Relaxed structures: HfS2 on BiI3

In the stack, the two sheets are strained by up to about 3% to share a cell.

The stack (Bi6Hf13I18S26), relaxed in r2SCAN+rVV10:
63
Lattice="13.0969 0 0 -6.5485 11.3423 0 0 0 24.0482" pbc="T T F"
I 4.335 2.502 6.996
I 8.763 2.504 6.997
I -0.001 2.557 6.998
I -2.216 6.285 6.996
I 2.213 6.281 6.996
I 6.547 6.337 6.997
I -4.334 10.064 6.997
I 0.002 10.118 6.995
I 4.334 10.063 6.997
Bi 4.366 0 8.806
Bi 2.184 3.785 8.805
Bi 10.912 3.781 8.806
Bi -4.363 7.559 8.809
Bi 4.367 7.562 8.809
Bi 2.178 11.341 8.808
I 6.548 1.224 10.627
I 2.22 1.272 10.609
I 10.878 1.285 10.615
I 0.008 5.012 10.614
I 4.34 5.059 10.622
I 8.762 5.061 10.627
I -2.215 8.834 10.624
I 2.208 8.843 10.625
I 6.541 8.781 10.62
S 11.396 0.748 14.186
S 1.815 1.628 14.19
S 5.347 2.499 14.17
S 8.874 3.366 14.17
S -0.702 4.238 14.185
S 2.825 5.113 14.177
S 6.355 5.987 14.167
S -3.216 6.861 14.17
S 0.308 7.729 14.167
S 3.84 8.605 14.173
S 7.366 9.481 14.18
S -2.208 10.353 14.174
S 1.319 11.22 14.17
Hf 0.31 0.17 15.619
Hf 3.836 1.043 15.611
Hf 7.363 1.914 15.608
Hf 10.888 2.787 15.613
Hf 1.316 3.661 15.615
Hf 4.844 4.533 15.609
Hf 8.369 5.405 15.608
Hf -1.203 6.278 15.61
Hf 2.325 7.149 15.608
Hf 5.851 8.023 15.609
Hf -3.718 8.896 15.61
Hf -0.193 9.768 15.608
Hf 3.332 10.638 15.611
S 5.852 0.461 17.046
S 9.375 1.332 17.046
S 3.337 3.079 17.047
S 6.858 3.95 17.044
S -2.715 4.824 17.046
S 0.812 5.698 17.046
S 4.341 6.568 17.044
S 7.867 7.44 17.044
S -1.703 8.313 17.047
S 1.821 9.183 17.045
S 5.347 10.055 17.048
S -4.22 10.931 17.05
S -0.196 2.205 17.052
